Relaxed surfaces of GaCuLi2Cs2Se4 (C222)

Miller indices refer to the conventional cell with roughly a = 6.0 Å, b = 14.6 Å, c = 5.8 Å. A slab's termination, or an adsorbate's site, needn't be the most stable one. Unless it was free, the lattice is the bulk crystal's, which may come from another functional.

A (010) slab (4 Cs, 2 Cu, 2 Ga, 4 Li and 8 Se atoms), relaxed in r2SCAN:
20
Lattice="6.0159 0 0 0 5.9872 0 0 0 30.9288" pbc="T T F"
Cs 1.561 4.403 8.65
Se 1.409 1.432 10.433
Se 4.621 4.543 10.465
Li 3.016 0.017 11.829
Ga 5.985 0.045 11.825
Cu 5.998 2.937 11.843
Li 3.035 2.968 11.836
Se 1.384 4.561 13.173
Se 4.584 1.439 13.252
Cs 1.496 1.535 15.469
Cs 4.504 4.452 15.46
Se 1.576 4.548 17.676
Se 4.392 1.426 17.756
Li 0.027 3.019 19.093
Cu 2.99 3.05 19.085
Ga 2.977 5.943 19.104
Li 0.008 5.97 19.1
Se 1.613 1.444 20.464
Se 4.417 4.555 20.495
Cs 4.568 1.584 22.279

A (010) slab (4 Cs, 2 Cu, 2 Ga, 4 Li and 8 Se atoms), relaxed in r2SCAN with the first 8 atoms held:
20
Lattice="6.0159 0 0 0 5.9872 0 0 0 28.6752" pbc="T T F"
Cs 1.504 1.535 13.211
Cs 4.512 4.452 13.211
Se 4.414 1.433 15.464
Se 1.602 4.554 15.464
Li 0 0 16.848
Ga 3.008 0 16.848
Li 0 2.994 16.848
Cu 3.008 2.994 16.848
Se 1.362 1.474 8.498
Se 4.654 4.514 8.498
Ga 0 0 9.741
Li 3.008 0 9.712
Li 3.008 2.994 9.709
Cu 0 2.994 9.759
Se 4.589 1.441 11.212
Se 1.427 4.546 11.212
Se 1.584 1.446 18.309
Se 4.431 4.541 18.309
Cs 4.526 1.532 20.26
Cs 1.49 4.455 20.26

A (131) slab (8 Cs, 4 Cu, 4 Ga, 8 Li and 16 Se atoms), relaxed in r2SCAN with the first 20 atoms held:
40
Lattice="8.4875 0 0 2.0914 9.6663 0 0 0 27.5577" pbc="T T F"
Cu 4.244 5.474 11.384
Li 8.488 5.474 11.384
Se 8.612 3.02 12.087
Se 4.14 3.052 12.051
Se 6.341 6.591 12.209
Cs 4.207 9.591 12.202
Cs 8.504 9.627 12.162
Se 2.146 6.44 12.381
Ga 2.132 4.077 12.98
Li 6.376 4.077 12.98
Li 4.264 2.68 14.577
Cu 8.508 2.68 14.577
Se 8.404 0.257 15.245
Se 4.389 0.225 15.281
Se 2.118 3.796 15.402
Cs 4.281 6.832 15.355
Cs 8.471 6.796 15.396
Se 6.41 3.646 15.574
Li 2.152 1.282 16.174
Ga 6.396 1.282 16.174
Li 4.144 8.293 8.357
Cs 6.369 2.674 8.894
Se 4.365 5.794 8.916
Se 8.396 5.836 8.871
Cu 8.563 8.312 8.875
Cs 2.113 2.813 8.951
Se 6.347 9.241 9.157
Se 2.113 9.422 9.178
Ga 6.38 6.866 9.723
Li 2.155 6.919 9.766
Cu 6.33 9.624 17.711
Li 2.093 9.646 17.787
Cs 8.552 3.936 18.414
Cs 4.245 3.953 18.489
Se 6.345 1.073 18.605
Se 6.332 7.111 18.733
Se 2.27 7.155 18.709
Se 2.212 0.911 18.849
Ga 4.318 8.245 18.95
Li 8.474 8.357 19.252

A (031) slab (12 Cs, 6 Cu, 6 Ga, 12 Li and 24 Se atoms), relaxed in r2SCAN:
60
Lattice="6.0159 0 0 0 23.1146 0 0 0 26.1474" pbc="T T F"
Se 4.66 7.092 8.053
Li 3.059 9.106 8.202
Se 4.289 18.742 8.19
Cs 4.54 15.275 8.319
Cs 4.487 3.283 8.378
Li 5.881 20.855 8.421
Se 4.656 11.035 8.534
Se 4.54 22.905 8.628
Ga 5.692 9.016 8.884
Cu 3.346 20.953 8.928
Se 1.571 16.313 9.986
Li 3.035 6.682 10.119
Ga 2.962 18.382 10.144
Li 5.962 18.365 10.08
Se 1.369 4.707 10.159
Cu 5.98 6.771 10.183
Se 1.577 8.855 10.247
Cs 1.52 0.85 10.303
Cs 1.531 12.639 10.297
Se 1.526 20.327 10.382
Se 4.601 2.549 12.029
Se 4.431 13.923 11.989
Cu 2.978 16.038 12.036
Li 2.997 4.489 12.146
Li 6.014 16.059 12.052
Se 4.387 18.077 12.125
Ga 0.009 4.469 12.177
Se 4.623 6.52 12.243
Cs 4.516 21.886 12.189
Cs 4.56 10.327 12.306
Cs 1.552 7.914 13.841
Se 1.615 11.721 13.905
Se 1.379 0.164 14.022
Ga 3.017 13.772 13.97
Li 6.005 13.752 14.001
Cs 1.508 19.47 13.958
Li 3.006 2.182 14.095
Cu 5.986 2.203 14.111
Se 1.593 15.692 14.119
Se 1.423 4.318 14.158
Cs 4.528 17.391 15.844
Se 4.534 21.028 15.765
Cs 4.539 5.602 15.85
Se 4.585 9.386 15.9
Cu 2.972 11.47 15.965
Li 0.027 11.559 16.028
Se 4.377 13.534 15.989
Ga 5.97 22.974 16.004
Li 2.954 22.991 16.068
Se 4.579 1.928 16.161
Cu 0.338 20.403 17.219
Ga 2.684 9.225 17.263
Se 1.532 18.451 17.52
Se 1.648 7.206 17.614
Li 2.873 20.5 17.726
Cs 1.532 2.966 17.829
Cs 1.479 14.958 17.769
Li 0.051 9.135 17.945
Se 1.281 22.614 17.957
Se 1.653 11.149 18.095
